Relaxed structures from a DFT study of interstitial H at the coincidence interface of RuAl(110) with N-terminated TiN(111)

They can include metastable forms and reference structures, such as a clean host or a free molecule. Learned potentials proposed many of the starting structures, and made any amorphous part.

A periodic cell (Al78HN84Ru78Ti63), relaxed in r2SCAN with the first 68 atoms held:
304
Lattice="-2.9827 8.4365 0 -17.8964 -4.2182 0 0.0428 -0.6317 20.9972" pbc="T T T"
Ti -6.276 -0.769 17.341
Ti -1.321 0.802 17.264
Ti -15.205 1.019 17.34
Ti -4.257 1.421 17.283
Ti -18.213 1.636 17.342
Ti -11.225 5.445 17.327
Ti -3.301 6.458 17.33
Ti -16.229 -4.036 17.393
Ti -11.24 -2.417 17.398
Ti -17.233 -1.185 17.447
Ti -9.238 -0.168 17.371
Ti -12.188 0.432 17.402
Ti -7.21 2.055 17.411
Ti -16.2 3.789 17.416
Ti -5.223 4.242 17.444
Ti -8.235 4.855 17.353
Ti -6.272 7.06 17.384
Ti -14.247 -1.791 17.511
Ti -10.185 2.658 17.452
Ti -13.209 3.204 17.458
Ti -2.273 3.633 17.485
N -17.883 -4.485 18.329
N -19.894 1.172 18.316
N -3.921 3.05 18.325
N -17.866 3.3 18.32
N -6.909 3.782 18.322
N -18.877 -1.853 18.401
N -2.942 0.342 18.428
N -14.887 2.618 18.404
N -9.933 4.431 18.433
N -4.916 5.973 18.383
N -15.898 -2.361 18.492
N -10.828 -0.698 18.526
N -16.986 0.495 18.493
N -5.899 0.877 18.505
N -8.864 1.602 18.53
N -11.845 2.06 18.506
N -12.892 4.904 18.521
N -12.853 -2.908 18.565
N -7.933 -1.406 18.616
N -13.88 -0.031 18.613
N -7.905 6.545 18.618
Ru -12.301 -0.96 19.931
Ru -15.267 -0.964 19.99
Ru -9.402 -0.799 20.03
Ru -6.415 -0.804 19.986
Al -1.974 1.276 20.005
Ru -18.279 -0.886 20.083
Ru -3.489 -0.833 20.1
Al -13.861 1.266 20.127
Ru -9.4 3.31 20.069
Ru -12.399 3.364 20.076
Al -10.833 5.459 20.068
Al -16.813 -3.007 20.161
Al -10.811 -3.02 20.215
Al -19.839 1.221 20.199
Al -16.813 1.253 20.227
Al -10.934 1.277 20.153
Al -7.927 1.266 20.227
Al -4.974 1.277 20.187
Ru -18.278 3.332 20.22
Ru -3.528 3.348 20.229
Ru -15.349 3.351 20.187
Ru -6.46 3.392 20.171
Al -7.901 5.463 20.235
Al -4.966 5.511 20.235
Ru -3.383 7.598 20.181
Al -13.825 -3.034 20.267
Ru -18.416 -2.356 1.163
Ru -15.414 -2.358 1.215
Ru -12.384 -2.334 1.226
Al -16.879 -0.253 1.243
Al -13.912 -0.258 1.243
Ru -15.367 1.835 1.179
Ru -12.415 1.835 1.157
Ru -9.451 1.836 1.207
Ru -18.375 1.866 1.204
Ru -6.463 1.865 1.218
Ru -3.462 1.895 1.178
Al -13.867 3.973 1.244
Al -10.922 3.967 1.204
Ru -12.387 6.114 1.184
Ru -9.464 6.097 1.154
Ru -6.483 6.095 1.246
Ru -3.483 6.083 1.21
Al -10.933 -0.243 1.262
Al -7.917 -0.238 1.276
Al -4.971 -0.229 1.27
Al -2.032 -0.239 1.257
Al -19.905 3.971 1.305
Al -16.866 3.973 1.316
Al -7.982 3.973 1.274
Al -4.995 3.987 1.345
Al -1.939 3.985 1.263
Al -16.925 -2.353 3.316
Al -13.904 -2.355 3.332
Al -10.902 -2.355 3.333
Ru -18.389 -0.242 3.346
Ru -15.409 -0.246 3.334
Ru -12.42 -0.245 3.341
Al -19.881 1.874 3.337
Al -16.889 1.868 3.322
Al -13.906 1.861 3.317
Al -10.94 1.86 3.326
Al -7.942 1.865 3.34
Al -4.955 1.874 3.338
Al -2.004 1.871 3.318
Ru -15.382 3.972 3.348
Ru -12.409 3.968 3.317
Ru -9.456 3.971 3.33
Al -10.922 6.083 3.325
Al -7.978 6.082 3.331
Al -4.971 6.084 3.343
Ru -9.432 -0.245 3.357
Ru -6.454 -0.24 3.352
Ru -3.487 -0.237 3.354
Ru -18.388 3.98 3.364
Ru -6.475 3.972 3.375
Ru -3.466 3.977 3.366
Ru -3.499 8.2 3.351
Ru -15.412 -2.353 5.413
Ru -12.406 -2.356 5.432
Ru -9.429 -2.357 5.44
Ru -18.428 -2.346 5.427
Ru -15.412 1.869 5.441
Ru -12.436 1.869 5.428
Ru -9.427 1.871 5.424
Al -19.896 3.982 5.449
Ru -9.45 6.083 5.45
Ru -6.471 6.088 5.44
Al -16.911 -0.24 5.461
Al -13.92 -0.246 5.452
Al -10.931 -0.241 5.453
Al -7.925 -0.239 5.469
Al -4.979 -0.24 5.473
Al -2.018 -0.24 5.459
Ru -18.391 1.873 5.452
Ru -6.446 1.872 5.468
Ru -3.493 1.875 5.477
Al -16.876 3.979 5.467
Al -13.903 3.973 5.466
Al -10.948 3.969 5.461
Al -7.96 3.978 5.459
Al -4.961 3.983 5.471
Al -1.999 3.986 5.474
Ru -3.483 6.091 5.453
Al -16.955 -2.338 7.429
Al -13.9 -2.347 7.467
Al -10.887 -2.347 7.519
Al -19.888 1.887 7.547
Al -16.921 1.886 7.544
Al -13.96 1.864 7.529
Al -10.908 1.858 7.452
Al -7.918 1.87 7.526
Al -10.935 6.074 7.539
Al -7.982 6.081 7.523
Al -4.968 6.086 7.534
Ru -6.437 -0.256 7.646
Ru -3.513 -0.27 7.613
Ru -0.538 -0.258 7.562
Ru -18.432 -0.203 7.606
Ru -15.427 -0.232 7.581
Ru -12.424 -0.241 7.584
Ru -9.419 -0.249 7.553
Al -4.977 1.874 7.593
Al -2.033 1.872 7.55
Ru -18.392 3.987 7.57
Ru -15.385 3.979 7.62
Ru -12.441 3.953 7.617
Ru -9.438 3.98 7.583
Ru -6.448 4.006 7.591
Ru -3.486 4.008 7.639
Ru -15.542 -2.342 9.519
Al -19.944 4.007 9.525
Ru -12.435 -2.396 9.598
Ru -18.386 -2.347 9.598
Al -10.891 -0.284 9.558
Al -7.957 -0.258 9.563
Al -16.944 -0.228 9.563
Al -2.058 -0.203 9.576
Al -13.915 -0.149 9.6
Ru -9.391 1.823 9.629
Ru -12.315 1.874 9.569
Al -10.884 3.949 9.611
Al -7.924 3.942 9.572
Al -4.92 3.929 9.645
Al -16.947 4.006 9.631
Ru -9.421 -2.389 9.706
Al -5.021 -0.25 9.725
Ru -3.452 1.846 9.72
Ru -15.478 1.893 9.71
Ru -6.45 1.899 9.727
Al -1.993 3.949 9.661
Ru -18.486 1.962 9.796
Al -13.88 3.928 9.811
Ru -9.43 6.013 9.808
Ru -6.449 6.008 9.767
Ru -3.557 6.167 9.864
H -13.993 -1.92 10.031
N -7.936 -1.339 11.18
N 0 -0.335 11.244
N -1.959 5.236 11.181
N -7.912 6.613 11.185
N -2.945 0.302 11.275
N -16.743 0.489 11.315
N -3.994 3.148 11.291
N -17.83 3.35 11.308
N -6.977 3.605 11.266
N -9.941 4.33 11.288
N -5.019 5.903 11.27
N -18.845 -1.638 11.386
N -10.909 -0.771 11.412
N -5.907 0.775 11.36
N -14.851 2.832 11.404
N -12.892 4.861 11.383
N -12.838 -2.989 11.496
N -15.843 -2.324 11.484
N -13.837 -0.169 11.496
N -8.927 1.423 11.473
N -11.915 2.157 11.477
Ti -13.556 1.574 12.329
Ti -2.624 2.001 12.338
Ti -5.653 2.547 12.342
Ti -19.478 2.775 12.29
Ti -14.51 -3.426 12.443
Ti -17.518 -2.806 12.358
Ti -9.562 -1.857 12.428
Ti -15.517 -0.655 12.449
Ti -7.604 0.348 12.441
Ti -10.611 0.964 12.351
Ti -16.495 2.172 12.357
Ti -8.628 3.152 12.386
Ti -3.646 4.773 12.392
Ti -6.601 5.373 12.428
Ti -4.596 7.621 12.397
Ti -12.525 -1.261 12.452
Ti -4.613 -0.237 12.466
Ti -18.522 -0.035 12.453
Ti -11.576 3.785 12.516
Ti -9.562 5.978 12.454
Ti -14.509 4.398 12.554
N -1.307 0.843 13.638
N -18.188 1.658 13.632
N -2.291 3.658 13.645
N -5.275 4.229 13.637
N -3.284 6.452 13.608
N -6.272 7.036 13.641
N -16.216 -4.018 13.671
N -14.2 -1.805 13.749
N -17.192 -1.181 13.688
N -6.273 -0.794 13.686
N -9.243 -0.189 13.719
N -12.216 0.423 13.742
N -15.197 1.041 13.704
N -4.282 1.443 13.655
N -7.257 2.022 13.68
N -10.231 2.624 13.717
N -16.197 3.831 13.744
N -8.248 4.835 13.652
N -11.22 5.463 13.698
N -11.211 -2.378 13.757
N -13.201 3.221 13.753
Ti -17.86 -4.543 14.814
Ti -2.969 0.261 14.843
Ti -15.882 -2.306 14.935
Ti -18.876 -1.713 14.866
Ti -7.899 -1.324 14.912
Ti -10.856 -0.722 14.93
Ti -13.867 -0.136 14.944
Ti -16.866 0.492 14.899
Ti -5.944 0.879 14.887
Ti -19.863 1.115 14.859
Ti -8.909 1.496 14.928
Ti -11.895 2.095 14.943
Ti -14.86 2.698 14.936
Ti -3.939 3.109 14.857
Ti -17.854 3.286 14.872
Ti -6.925 3.708 14.87
Ti -9.89 4.328 14.909
Ti -4.979 5.928 14.868
Ti -7.935 6.53 14.888
Ti -12.884 -2.906 14.987
Ti -12.867 4.94 14.961
N -1.641 -0.852 16.046
N -14.531 -3.435 16.129
N -17.535 -2.851 16.061
N -4.614 -0.258 16.104
N -18.536 -0.061 16.099
N -7.588 0.371 16.146
N -2.629 1.979 16.051
N -16.539 2.161 16.109
N -5.603 2.58 16.08
N -19.529 2.792 16.053
N -8.579 3.184 16.116
N -11.552 3.763 16.143
N -3.619 4.777 16.056
N -6.591 5.395 16.08
N -9.563 6 16.113
N -9.563 -1.829 16.157
N -12.552 -1.249 16.193
N -15.544 -0.677 16.168
N -10.561 0.976 16.161
N -13.543 1.545 16.151
N -14.524 4.36 16.162

A periodic cell (Al78HN84Ru78Ti63), relaxed in r2SCAN with the first 68 atoms held:
304
Lattice="-2.9827 8.4365 0 -17.8964 -4.2182 0 0.0428 -0.6317 20.9972" pbc="T T T"
Ti -6.276 -0.769 17.341
Ti -1.321 0.802 17.264
Ti -15.205 1.019 17.34
Ti -4.257 1.421 17.283
Ti -18.213 1.636 17.342
Ti -11.225 5.445 17.327
Ti -3.301 6.458 17.33
Ti -16.229 -4.036 17.393
Ti -11.24 -2.417 17.398
Ti -17.233 -1.185 17.447
Ti -9.238 -0.168 17.371
Ti -12.188 0.432 17.402
Ti -7.21 2.055 17.411
Ti -16.2 3.789 17.416
Ti -5.223 4.242 17.444
Ti -8.235 4.855 17.353
Ti -6.272 7.06 17.384
Ti -14.247 -1.791 17.511
Ti -10.185 2.658 17.452
Ti -13.209 3.204 17.458
Ti -2.273 3.633 17.485
N -17.883 -4.485 18.329
N -19.894 1.172 18.316
N -3.921 3.05 18.325
N -17.866 3.3 18.32
N -6.909 3.782 18.322
N -18.877 -1.853 18.401
N -2.942 0.342 18.428
N -14.887 2.618 18.404
N -9.933 4.431 18.433
N -4.916 5.973 18.383
N -15.898 -2.361 18.492
N -10.828 -0.698 18.526
N -16.986 0.495 18.493
N -5.899 0.877 18.505
N -8.864 1.602 18.53
N -11.845 2.06 18.506
N -12.892 4.904 18.521
N -12.853 -2.908 18.565
N -7.933 -1.406 18.616
N -13.88 -0.031 18.613
N -7.905 6.545 18.618
Ru -12.301 -0.96 19.931
Ru -15.267 -0.964 19.99
Ru -9.402 -0.799 20.03
Ru -6.415 -0.804 19.986
Al -1.974 1.276 20.005
Ru -18.279 -0.886 20.083
Ru -3.489 -0.833 20.1
Al -13.861 1.266 20.127
Ru -9.4 3.31 20.069
Ru -12.399 3.364 20.076
Al -10.833 5.459 20.068
Al -16.813 -3.007 20.161
Al -10.811 -3.02 20.215
Al -19.839 1.221 20.199
Al -16.813 1.253 20.227
Al -10.934 1.277 20.153
Al -7.927 1.266 20.227
Al -4.974 1.277 20.187
Ru -18.278 3.332 20.22
Ru -3.528 3.348 20.229
Ru -15.349 3.351 20.187
Ru -6.46 3.392 20.171
Al -7.901 5.463 20.235
Al -4.966 5.511 20.235
Ru -3.383 7.598 20.181
Al -13.825 -3.034 20.267
Ru -18.417 -2.364 1.162
Ru -15.414 -2.366 1.215
Ru -12.384 -2.342 1.225
Al -16.878 -0.261 1.243
Al -13.911 -0.266 1.244
Ru -15.367 1.826 1.179
Ru -12.414 1.826 1.156
Ru -9.449 1.827 1.207
Ru -18.374 1.858 1.204
Ru -6.461 1.857 1.218
Ru -3.46 1.887 1.18
Al -13.865 3.964 1.243
Al -10.92 3.958 1.205
Ru -12.385 6.105 1.183
Ru -9.463 6.09 1.153
Ru -6.481 6.086 1.245
Ru -3.482 6.075 1.21
Al -10.931 -0.251 1.262
Al -7.915 -0.246 1.277
Al -4.969 -0.237 1.271
Al -2.032 -0.247 1.257
Al -19.904 3.962 1.304
Al -16.865 3.965 1.315
Al -7.98 3.965 1.275
Al -4.991 3.978 1.346
Al -1.938 3.977 1.264
Al -16.933 -2.37 3.311
Al -13.904 -2.372 3.329
Al -10.899 -2.374 3.328
Ru -18.386 -0.258 3.348
Ru -15.41 -0.263 3.335
Ru -12.417 -0.263 3.341
Al -13.904 1.842 3.317
Al -10.937 1.842 3.327
Al -7.941 1.848 3.341
Al -19.879 1.857 3.336
Al -16.887 1.853 3.322
Al -4.95 1.857 3.338
Al -1.994 1.854 3.327
Ru -12.406 3.948 3.318
Ru -15.379 3.954 3.346
Ru -9.453 3.952 3.33
Al -10.918 6.065 3.322
Al -7.971 6.066 3.328
Al -4.969 6.066 3.343
Ru -9.43 -0.263 3.358
Ru -6.451 -0.257 3.353
Ru -3.482 -0.252 3.355
Ru -18.388 3.963 3.362
Ru -6.471 3.955 3.375
Ru -3.461 3.958 3.369
Ru -3.498 8.182 3.351
Ru -18.413 -2.373 5.447
Ru -15.428 -2.379 5.401
Ru -12.402 -2.384 5.421
Ru -9.426 -2.385 5.432
Ru -15.407 1.84 5.442
Ru -12.434 1.837 5.432
Ru -9.425 1.84 5.427
Al -19.899 3.951 5.448
Ru -9.438 6.057 5.442
Ru -6.465 6.063 5.442
Al -16.913 -0.265 5.469
Al -13.916 -0.274 5.454
Al -10.929 -0.269 5.459
Al -7.925 -0.268 5.473
Al -4.971 -0.264 5.473
Al -2.01 -0.264 5.462
Ru -18.388 1.845 5.452
Ru -6.441 1.846 5.466
Ru -3.484 1.851 5.479
Al -13.897 3.944 5.464
Al -10.943 3.939 5.461
Al -7.956 3.949 5.46
Al -16.874 3.951 5.457
Al -4.956 3.956 5.473
Al -1.988 3.956 5.48
Ru -3.479 6.061 5.452
Al -13.944 -2.375 7.408
Al -16.923 -2.381 7.485
Al -10.886 -2.393 7.499
Al -19.88 1.846 7.547
Al -16.916 1.842 7.545
Al -13.958 1.824 7.533
Al -10.907 1.816 7.457
Al -7.913 1.835 7.522
Al -10.907 6.04 7.506
Al -7.98 6.048 7.525
Al -4.961 6.054 7.536
Ru -15.426 -0.266 7.581
Ru -12.42 -0.284 7.602
Ru -9.423 -0.293 7.567
Ru -6.428 -0.283 7.638
Ru -3.505 -0.301 7.616
Ru -0.528 -0.293 7.568
Ru -18.424 -0.245 7.624
Al -4.968 1.846 7.59
Al -2.024 1.838 7.557
Ru -18.39 3.941 7.555
Ru -15.384 3.947 7.614
Ru -12.437 3.911 7.622
Ru -9.432 3.938 7.581
Ru -6.441 3.977 7.591
Ru -3.475 3.975 7.641
Ru -12.582 -2.453 9.52
Al -19.915 3.992 9.521
Ru -18.39 -2.404 9.613
Ru -15.444 -2.381 9.58
Al -10.895 -0.357 9.619
Al -16.924 -0.308 9.572
Al -7.936 -0.284 9.558
Al -13.93 -0.237 9.602
Al -2.057 -0.243 9.584
Ru -12.321 1.827 9.572
Ru -9.381 1.776 9.627
Al -16.969 3.92 9.604
Al -10.852 3.874 9.629
Al -7.922 3.909 9.566
Al -4.91 3.901 9.64
Ru -9.331 -2.456 9.651
Al -5.014 -0.283 9.723
Ru -15.484 1.846 9.72
Ru -3.449 1.815 9.724
Ru -6.44 1.868 9.721
Al -1.982 3.902 9.684
Ru -18.489 1.913 9.804
Al -13.887 3.895 9.812
Ru -9.437 5.983 9.815
Ru -6.442 5.972 9.768
Ru -3.546 6.132 9.857
H -10.974 -2.264 9.972
N -7.926 -1.339 11.187
N -0.006 -0.308 11.225
N -1.973 5.238 11.184
N -7.905 6.621 11.175
N -2.944 0.298 11.279
N -16.744 0.502 11.287
N -3.995 3.142 11.29
N -17.847 3.343 11.301
N -6.971 3.61 11.262
N -9.937 4.334 11.303
N -5.011 5.913 11.27
N -18.85 -1.617 11.381
N -5.91 0.778 11.37
N -14.856 2.852 11.39
N -12.881 4.854 11.389
N -12.836 -2.935 11.466
N -15.871 -2.298 11.468
N -10.907 -0.691 11.505
N -13.842 -0.168 11.484
N -8.927 1.44 11.485
N -11.916 2.177 11.472
Ti -13.561 1.589 12.313
Ti -2.63 2.001 12.338
Ti -16.501 2.183 12.345
Ti -5.651 2.551 12.346
Ti -19.491 2.788 12.296
Ti -14.515 -3.4 12.38
Ti -17.535 -2.794 12.379
Ti -9.566 -1.839 12.388
Ti -7.604 0.362 12.444
Ti -10.608 1.003 12.384
Ti -8.618 3.163 12.389
Ti -3.646 4.777 12.394
Ti -6.595 5.378 12.432
Ti -4.599 7.629 12.4
Ti -12.537 -1.24 12.457
Ti -15.524 -0.637 12.465
Ti -4.616 -0.236 12.466
Ti -18.535 -0.024 12.45
Ti -11.58 3.799 12.531
Ti -9.562 5.978 12.461
Ti -14.52 4.415 12.554
N -1.309 0.851 13.638
N -18.19 1.668 13.627
N -2.292 3.663 13.645
N -5.274 4.233 13.637
N -3.285 6.459 13.607
N -6.272 7.04 13.644
N -16.217 -4.007 13.662
N -14.205 -1.801 13.74
N -17.196 -1.168 13.688
N -6.272 -0.791 13.687
N -9.238 -0.183 13.728
N -15.201 1.055 13.697
N -4.281 1.446 13.656
N -7.256 2.028 13.684
N -10.229 2.638 13.73
N -16.202 3.846 13.727
N -8.245 4.842 13.655
N -11.225 5.477 13.698
N -11.212 -2.37 13.756
N -12.225 0.44 13.752
N -13.208 3.231 13.75
Ti -17.863 -4.538 14.817
Ti -2.965 0.266 14.841
Ti -15.88 -2.301 14.929
Ti -18.874 -1.706 14.865
Ti -7.899 -1.32 14.913
Ti -10.858 -0.719 14.939
Ti -13.873 -0.125 14.94
Ti -16.871 0.501 14.897
Ti -5.941 0.882 14.89
Ti -19.863 1.124 14.858
Ti -8.906 1.505 14.937
Ti -11.904 2.106 14.95
Ti -14.86 2.701 14.93
Ti -3.939 3.114 14.857
Ti -17.854 3.301 14.857
Ti -6.924 3.713 14.87
Ti -9.888 4.332 14.915
Ti -4.975 5.932 14.867
Ti -7.933 6.534 14.891
Ti -12.895 -2.896 14.978
Ti -12.871 4.95 14.961
N -1.639 -0.849 16.046
N -14.534 -3.43 16.126
N -17.535 -2.847 16.06
N -4.613 -0.256 16.104
N -18.536 -0.055 16.099
N -7.588 0.374 16.148
N -2.629 1.982 16.052
N -16.542 2.168 16.105
N -5.601 2.583 16.082
N -19.528 2.797 16.05
N -8.577 3.188 16.121
N -11.555 3.769 16.145
N -3.617 4.78 16.057
N -6.59 5.398 16.081
N -9.561 6.005 16.115
N -9.565 -1.826 16.158
N -12.555 -1.246 16.192
N -15.547 -0.673 16.166
N -10.561 0.981 16.163
N -13.547 1.55 16.152
N -14.529 4.366 16.157

A periodic cell (Al78HN84Ru78Ti63), relaxed in r2SCAN with the first 68 atoms held:
304
Lattice="-2.9827 8.4365 0 -17.8964 -4.2182 0 0.0428 -0.6317 20.9972" pbc="T T T"
Ti -6.276 -0.769 17.341
Ti -1.321 0.802 17.264
Ti -15.205 1.019 17.34
Ti -4.257 1.421 17.283
Ti -18.213 1.636 17.342
Ti -11.225 5.445 17.327
Ti -3.301 6.458 17.33
Ti -16.229 -4.036 17.393
Ti -11.24 -2.417 17.398
Ti -17.233 -1.185 17.447
Ti -9.238 -0.168 17.371
Ti -12.188 0.432 17.402
Ti -7.21 2.055 17.411
Ti -16.2 3.789 17.416
Ti -5.223 4.242 17.444
Ti -8.235 4.855 17.353
Ti -6.272 7.06 17.384
Ti -14.247 -1.791 17.511
Ti -10.185 2.658 17.452
Ti -13.209 3.204 17.458
Ti -2.273 3.633 17.485
N -17.883 -4.485 18.329
N -19.894 1.172 18.316
N -3.921 3.05 18.325
N -17.866 3.3 18.32
N -6.909 3.782 18.322
N -18.877 -1.853 18.401
N -2.942 0.342 18.428
N -14.887 2.618 18.404
N -9.933 4.431 18.433
N -4.916 5.973 18.383
N -15.898 -2.361 18.492
N -10.828 -0.698 18.526
N -16.986 0.495 18.493
N -5.899 0.877 18.505
N -8.864 1.602 18.53
N -11.845 2.06 18.506
N -12.892 4.904 18.521
N -12.853 -2.908 18.565
N -7.933 -1.406 18.616
N -13.88 -0.031 18.613
N -7.905 6.545 18.618
Ru -12.301 -0.96 19.931
Ru -15.267 -0.964 19.99
Ru -9.402 -0.799 20.03
Ru -6.415 -0.804 19.986
Al -1.974 1.276 20.005
Ru -18.279 -0.886 20.083
Ru -3.489 -0.833 20.1
Al -13.861 1.266 20.127
Ru -9.4 3.31 20.069
Ru -12.399 3.364 20.076
Al -10.833 5.459 20.068
Al -16.813 -3.007 20.161
Al -10.811 -3.02 20.215
Al -19.839 1.221 20.199
Al -16.813 1.253 20.227
Al -10.934 1.277 20.153
Al -7.927 1.266 20.227
Al -4.974 1.277 20.187
Ru -18.278 3.332 20.22
Ru -3.528 3.348 20.229
Ru -15.349 3.351 20.187
Ru -6.46 3.392 20.171
Al -7.901 5.463 20.235
Al -4.966 5.511 20.235
Ru -3.383 7.598 20.181
Al -13.825 -3.034 20.267
Ru -18.414 -2.354 1.165
Ru -15.413 -2.358 1.217
Ru -12.383 -2.337 1.23
Al -16.875 -0.254 1.247
Al -13.909 -0.26 1.248
Ru -15.365 1.833 1.181
Ru -12.411 1.833 1.156
Ru -9.446 1.834 1.207
Ru -18.374 1.865 1.204
Ru -6.459 1.865 1.218
Ru -3.458 1.894 1.18
Al -13.867 3.971 1.244
Al -10.913 3.966 1.197
Ru -12.384 6.113 1.183
Ru -9.46 6.098 1.153
Ru -6.479 6.095 1.246
Ru -3.481 6.081 1.211
Al -10.93 -0.245 1.263
Al -7.913 -0.239 1.276
Al -4.965 -0.229 1.27
Al -2.029 -0.239 1.258
Al -19.911 3.971 1.297
Al -16.86 3.972 1.316
Al -7.976 3.973 1.274
Al -4.99 3.986 1.346
Al -1.937 3.985 1.264
Al -13.906 -2.354 3.342
Al -10.895 -2.358 3.337
Al -16.919 -2.349 3.323
Ru -12.411 -0.252 3.343
Ru -18.385 -0.242 3.349
Ru -15.404 -0.237 3.346
Al -19.877 1.871 3.34
Al -16.893 1.872 3.322
Al -13.892 1.863 3.314
Al -10.932 1.855 3.327
Al -7.935 1.864 3.341
Al -4.947 1.873 3.338
Al -1.992 1.87 3.328
Ru -18.4 3.981 3.344
Ru -12.387 3.969 3.299
Ru -9.446 3.969 3.329
Al -10.91 6.085 3.321
Al -7.968 6.081 3.33
Al -4.963 6.084 3.345
Ru -9.423 -0.247 3.358
Ru -6.444 -0.24 3.35
Ru -3.479 -0.237 3.356
Ru -15.378 3.971 3.355
Ru -6.466 3.972 3.376
Ru -3.459 3.975 3.369
Ru -3.494 8.201 3.354
Ru -18.411 -2.352 5.448
Ru -12.395 -2.373 5.45
Ru -15.417 -2.341 5.43
Ru -9.405 -2.342 5.44
Ru -15.402 1.832 5.432
Ru -12.423 1.861 5.433
Ru -9.417 1.867 5.425
Al -16.966 4.009 5.422
Al -13.798 4.003 5.422
Ru -9.435 6.082 5.447
Ru -6.46 6.086 5.441
Al -13.892 -0.263 5.461
Al -16.922 -0.249 5.474
Al -10.924 -0.248 5.457
Al -7.908 -0.233 5.468
Al -4.968 -0.242 5.473
Al -2.005 -0.241 5.464
Ru -18.389 1.868 5.463
Ru -6.434 1.873 5.469
Ru -3.483 1.873 5.48
Al -19.886 3.982 5.455
Al -10.93 3.967 5.458
Al -7.95 3.975 5.459
Al -4.95 3.983 5.474
Al -1.989 3.979 5.48
Ru -3.473 6.088 5.457
H -15.386 3.343 6.155
Al -16.92 -2.351 7.486
Al -13.899 -2.339 7.489
Al -10.857 -2.35 7.534
Al -10.895 1.852 7.457
Al -7.905 1.868 7.525
Al -10.915 6.068 7.532
Al -7.972 6.077 7.524
Al -4.955 6.084 7.537
Ru -9.401 -0.252 7.554
Ru -6.422 -0.257 7.646
Ru -3.501 -0.274 7.614
Ru -0.52 -0.262 7.572
Ru -18.426 -0.219 7.623
Ru -15.415 -0.238 7.592
Ru -12.403 -0.25 7.597
Al -13.933 1.842 7.551
Al -19.877 1.88 7.557
Al -16.931 1.864 7.569
Al -4.965 1.873 7.594
Al -2.024 1.864 7.555
Ru -12.427 3.944 7.619
Ru -18.369 3.98 7.584
Ru -9.425 3.974 7.582
Ru -6.438 4.005 7.592
Ru -3.475 4.005 7.644
Ru -15.369 4.002 7.697
Al -19.915 4.025 9.532
Ru -18.393 -2.364 9.611
Ru -12.458 -2.397 9.605
Ru -15.465 -2.337 9.584
Al -16.93 -0.264 9.57
Al -10.868 -0.306 9.565
Al -7.938 -0.255 9.564
Al -13.907 -0.231 9.599
Al -2.051 -0.21 9.581
Ru -9.378 1.816 9.627
Ru -12.307 1.853 9.577
Al -10.869 3.927 9.611
Al -7.914 3.939 9.572
Al -4.91 3.93 9.646
Ru -9.369 -2.396 9.7
Al -5.01 -0.253 9.729
Ru -3.444 1.841 9.722
Ru -15.473 1.874 9.719
Ru -6.438 1.897 9.726
Al -1.986 3.939 9.676
Al -16.949 4.002 9.665
Ru -18.48 1.951 9.807
Al -13.848 3.919 9.82
Ru -9.428 6.009 9.811
Ru -6.441 6.006 9.767
Ru -3.546 6.167 9.867
N -7.937 -1.339 11.18
N -0.007 -0.322 11.234
N -1.965 5.239 11.186
N -7.911 6.613 11.183
N -2.951 0.302 11.276
N -16.75 0.495 11.304
N -3.996 3.147 11.292
N -17.843 3.343 11.315
N -6.978 3.603 11.269
N -9.943 4.33 11.292
N -5.016 5.903 11.271
N -18.852 -1.627 11.393
N -10.927 -0.768 11.415
N -5.911 0.775 11.364
N -14.858 2.841 11.399
N -12.898 4.864 11.373
N -12.871 -2.966 11.463
N -15.874 -2.315 11.482
N -13.842 -0.186 11.481
N -8.932 1.423 11.476
N -11.921 2.159 11.479
Ti -13.569 1.572 12.315
Ti -2.632 2.002 12.34
Ti -5.656 2.547 12.346
Ti -19.492 2.78 12.295
Ti -14.525 -3.411 12.41
Ti -17.539 -2.801 12.383
Ti -9.57 -1.853 12.416
Ti -7.607 0.35 12.444
Ti -10.618 0.964 12.351
Ti -16.502 2.173 12.359
Ti -8.631 3.151 12.385
Ti -3.651 4.774 12.396
Ti -6.602 5.373 12.428
Ti -4.603 7.624 12.398
Ti -12.539 -1.253 12.47
Ti -15.524 -0.648 12.455
Ti -4.618 -0.238 12.469
Ti -18.532 -0.029 12.456
Ti -11.584 3.786 12.519
Ti -14.522 4.404 12.538
Ti -9.565 5.975 12.457
N -1.315 0.845 13.64
N -18.192 1.663 13.633
N -2.295 3.66 13.648
N -5.278 4.23 13.638
N -3.289 6.455 13.609
N -6.276 7.036 13.642
N -16.223 -4.014 13.673
N -14.209 -1.806 13.746
N -17.198 -1.176 13.693
N -6.277 -0.794 13.686
N -9.249 -0.189 13.717
N -12.221 0.427 13.741
N -15.2 1.046 13.699
N -4.285 1.443 13.656
N -7.26 2.022 13.681
N -10.236 2.626 13.717
N -13.211 3.227 13.747
N -16.202 3.838 13.737
N -8.251 4.835 13.652
N -11.226 5.465 13.695
N -11.217 -2.378 13.752
Ti -17.867 -4.543 14.819
Ti -2.97 0.263 14.842
Ti -15.882 -2.306 14.934
Ti -18.879 -1.71 14.869
Ti -7.903 -1.325 14.909
Ti -10.861 -0.723 14.93
Ti -13.875 -0.132 14.938
Ti -16.87 0.494 14.899
Ti -5.947 0.878 14.889
Ti -19.865 1.119 14.861
Ti -8.913 1.497 14.928
Ti -11.901 2.095 14.94
Ti -14.86 2.699 14.931
Ti -3.942 3.111 14.858
Ti -17.857 3.294 14.866
Ti -6.929 3.709 14.87
Ti -9.894 4.328 14.909
Ti -4.981 5.929 14.868
Ti -7.938 6.531 14.889
Ti -12.891 -2.905 14.981
Ti -12.873 4.944 14.957
N -1.643 -0.852 16.047
N -14.534 -3.434 16.128
N -17.537 -2.849 16.062
N -4.616 -0.258 16.104
N -18.538 -0.058 16.1
N -7.591 0.371 16.146
N -13.547 1.546 16.15
N -2.631 1.98 16.053
N -16.541 2.164 16.106
N -5.605 2.58 16.081
N -19.53 2.794 16.053
N -8.581 3.184 16.117
N -11.556 3.763 16.141
N -3.621 4.778 16.057
N -6.594 5.396 16.081
N -9.565 6.001 16.112
N -9.566 -1.829 16.156
N -12.555 -1.249 16.19
N -15.546 -0.675 16.167
N -10.564 0.976 16.16
N -14.528 4.362 16.158
